Relaxed crystal structures

La2MgPdO6 (P21/c), relaxed in r2SCAN:
{"group": "P2_1/c", "cell": {"a": 5.576, "b": 5.607, "c": 9.651, "beta": 125.23}, "sites": [["La", "4e", 0.2581, 0.0381, 0.7498], ["Mg", "2a", 0, 0, 0], ["Pd", "2d", 0.5, 0, 0.5], ["O", "4e", 0.1727, 0.0174, 0.2528], ["O", "4e", 0.2591, 0.7106, 0.0431], ["O", "4e", 0.3341, 0.2157, 0.0434]]}

La2CdPdO6 (P21/c), relaxed in r2SCAN:
{"group": "P2_1/c", "cell": {"a": 5.651, "b": 5.936, "c": 9.843, "beta": 124.83}, "sites": [["La", "4e", 0.2658, 0.0601, 0.7487], ["Cd", "2a", 0, 0, 0], ["Pd", "2d", 0.5, 0, 0.5], ["O", "4e", 0.1565, 0.0425, 0.2652], ["O", "4e", 0.2611, 0.6851, 0.0515], ["O", "4e", 0.3824, 0.2166, 0.0621]]}

La2HgPdO6 (P21/c), relaxed in r2SCAN:
{"group": "P2_1/c", "cell": {"a": 5.666, "b": 6.122, "c": 9.86, "beta": 125.55}, "sites": [["La", "4e", 0.2689, 0.069, 0.7478], ["Hg", "2a", 0, 0, 0], ["Pd", "2d", 0.5, 0, 0.5], ["O", "4e", 0.1472, 0.0534, 0.2666], ["O", "4e", 0.2546, 0.6716, 0.0501], ["O", "4e", 0.4052, 0.2194, 0.0688]]}

La2CdNiO6 (P21/c), relaxed in r2SCAN:
{"group": "P2_1/c", "cell": {"a": 5.59, "b": 5.721, "c": 9.666, "beta": 124.68}, "sites": [["La", "4e", 0.2622, 0.0478, 0.7501], ["Cd", "2a", 0, 0, 0], ["Ni", "2d", 0.5, 0, 0.5], ["O", "4e", 0.1818, 0.0286, 0.2727], ["O", "4e", 0.2739, 0.6878, 0.0454], ["O", "4e", 0.3698, 0.2295, 0.0533]]}

CaLa2NiO6 (P21/c), relaxed in r2SCAN:
{"group": "P2_1/c", "cell": {"a": 5.618, "b": 5.688, "c": 9.694, "beta": 124.62}, "sites": [["La", "4e", 0.2619, 0.0421, 0.7507], ["Ca", "2a", 0, 0, 0], ["Ni", "2d", 0.5, 0, 0.5], ["O", "4e", 0.1859, 0.0239, 0.2736], ["O", "4e", 0.2794, 0.6906, 0.0455], ["O", "4e", 0.3642, 0.2314, 0.05]]}

Ca2La2NiO7 (C2), relaxed in r2SCAN:
{"group": "C2", "cell": {"a": 9.676, "b": 5.561, "c": 6.601, "beta": 119.42}, "sites": [["Ni", "2a", 0, 0, 0], ["Ca", "4c", 0.1642, 0.9571, 0.5118], ["La", "4c", 0.3785, -0.0134, 0.1333], ["O", "4c", 0.1467, 0.7569, 0.1909], ["O", "4c", 0.1394, 0.2343, 0.2031], ["O", "4c", 0.9019, 0.0166, 0.1875], ["O", "2b", 0, 0.6137, 0.5]]}

La2Cd2PdO7 (C2), relaxed in r2SCAN:
{"group": "C2", "cell": {"a": 10.059, "b": 5.554, "c": 6.725, "beta": 120.46}, "sites": [["Pd", "2a", 0, 0, 0], ["Cd", "4c", 0.1605, 0.9626, 0.5165], ["La", "4c", 0.3922, 0.9931, 0.1414], ["O", "4c", 0.141, 0.7405, 0.2068], ["O", "4c", 0.1326, 0.2495, 0.2305], ["O", "4c", 0.8794, 0.0206, 0.165], ["O", "2b", 0, 0.6365, 0.5]]}

Ca2La2NiO6(O2) (C2/m), no spin, relaxed in r2SCAN:
{"group": "C2/m", "cell": {"a": 9.944, "b": 5.456, "c": 6.893, "beta": 121.25}, "sites": [["Ni", "2a", 0, 0, 0], ["Ca", "4i", 0.163, 0, 0.5079], ["La", "4i", 0.3826, 0, 0.1176], ["O", "8j", 0.138, 0.2444, 0.2013], ["O", "4i", 0.896, 0, 0.1673], ["O", "4h", 0, 0.6364, 0.5]]}

Ca2La2NiO6(O2) (P21/c), relaxed in HSEsol:
{"group": "P2_1/c", "cell": {"a": 6.246, "b": 6.15, "c": 9.236, "beta": 114.19}, "sites": [["Ni", "2a", 0, 0, 0], ["Ca", "4e", 0.5003, 0.1097, 0.1624], ["La", "4e", 0.1077, 0.0844, 0.351], ["O", "4e", 0.1256, 0.2627, 0.1099], ["O", "4e", 0.2189, 0.8511, 0.1757], ["O", "4e", 0.2128, 0.0259, 0.907], ["O", "4e", 0.4649, 0.5984, 0.0288]]}

Ca2La2NiO6(O2) (P21/c), relaxed in r2SCAN:
{"group": "P2_1/c", "cell": {"a": 6.311, "b": 6.209, "c": 9.338, "beta": 114.28}, "sites": [["Ni", "2a", 0, 0, 0], ["Ca", "4e", 0.5005, 0.1074, 0.163], ["La", "4e", 0.1083, 0.0842, 0.3514], ["O", "4e", 0.1285, 0.2647, 0.1114], ["O", "4e", 0.2202, 0.8494, 0.1766], ["O", "4e", 0.2143, 0.0259, 0.907], ["O", "4e", 0.4638, 0.6, 0.0295]]}

Sr2La2NiO7 (C2), relaxed in HSEsol:
{"group": "C2", "cell": {"a": 9.6, "b": 5.528, "c": 6.767, "beta": 118.33}, "sites": [["Ni", "2a", 0, 0, 0], ["Sr", "4c", 0.1693, 0.9709, 0.5159], ["La", "4c", 0.3769, 0.9929, 0.129], ["O", "4c", 0.1418, 0.7592, 0.1788], ["O", "4c", 0.1356, 0.235, 0.1855], ["O", "4c", 0.9, 0.0106, 0.1776], ["O", "2b", 0, 0.5791, 0.5]]}

Ca2La2NiO7 (Pc), relaxed in HSEsol:
{"group": "Pc", "cell": {"a": 6.523, "b": 5.505, "c": 9.532, "beta": 119.14}, "sites": [["Ni", "2a", 0, 0.7566, 0], ["Ca", "2a", 0.5132, 0.7293, 0.1526], ["Ca", "2a", 0.4873, 0.7457, 0.8043], ["La", "2a", 0.1334, 0.7548, 0.3714], ["La", "2a", 0.8672, 0.7487, 0.6159], ["O", "2a", 0.1988, -0.0122, 0.1435], ["O", "2a", 0.8191, 0.5015, 0.8683], ["O", "2a", 0.1891, 0.532, 0.1547], ["O", "2a", 0.8049, 0.9952, 0.8557], ["O", "2a", 0.1888, 0.7611, 0.9005], ["O", "2a", 0.7991, 0.7691, 0.0851], ["O", "2a", 0.5, 0.3167, 0.058]]}

La2ZnNiO6 (P21/c), relaxed in HSEsol:
{"group": "P2_1/c", "cell": {"a": 5.456, "b": 5.368, "c": 9.326, "beta": 125.37}, "sites": [["La", "4e", 0.2548, 0.0116, 0.7509], ["Zn", "2a", 0, 0, 0], ["Ni", "2d", 0.5, 0, 0.5], ["O", "4e", 0.1976, 0.0032, 0.2622], ["O", "4e", 0.2869, 0.7278, 0.0352], ["O", "4e", 0.3108, 0.2477, 0.035]]}

NaLa2AuO6 (P21/c), relaxed in HSEsol:
{"group": "P2_1/c", "cell": {"a": 5.571, "b": 5.925, "c": 9.783, "beta": 125.39}, "sites": [["La", "4e", 0.2659, 0.0655, 0.7478], ["Na", "2a", 0, 0, 0], ["Au", "2d", 0.5, 0, 0.5], ["O", "4e", 0.1599, 0.043, 0.2668], ["O", "4e", 0.2593, 0.6789, 0.0487], ["O", "4e", 0.3891, 0.2206, 0.0616]]}

NaLa4AgO8 (Cmmm), no spin, relaxed in r2SCAN:
{"group": "Cmmm", "cell": {"a": 12.323, "b": 5.853, "c": 5.854}, "sites": [["Ag", "2a", 0, 0, 0], ["Na", "2c", 0.5, 0, 0.5], ["La", "4g", 0.3499, 0, 0], ["La", "4h", 0.1493, 0, 0.5], ["O", "8n", 0, 0.2394, 0.239], ["O", "8m", 0.25, 0.25, 0.2514]]}

NaLa4AgO8 (Pmna), relaxed in r2SCAN:
{"group": "Pmna", "cell": {"a": 12.449, "b": 5.871, "c": 5.868}, "sites": [["Na", "2a", 0, 0, 0], ["Ag", "2c", 0.5, 0.5, 0], ["La", "4e", 0.3492, 0, 0], ["La", "4f", 0.1517, 0.5, 0], ["O", "4g", 0.25, 0.2401, 0.25], ["O", "4g", 0.25, 0.7429, 0.25], ["O", "4h", 0, 0.2287, 0.7041], ["O", "4h", 0, 0.2965, 0.2284]]}
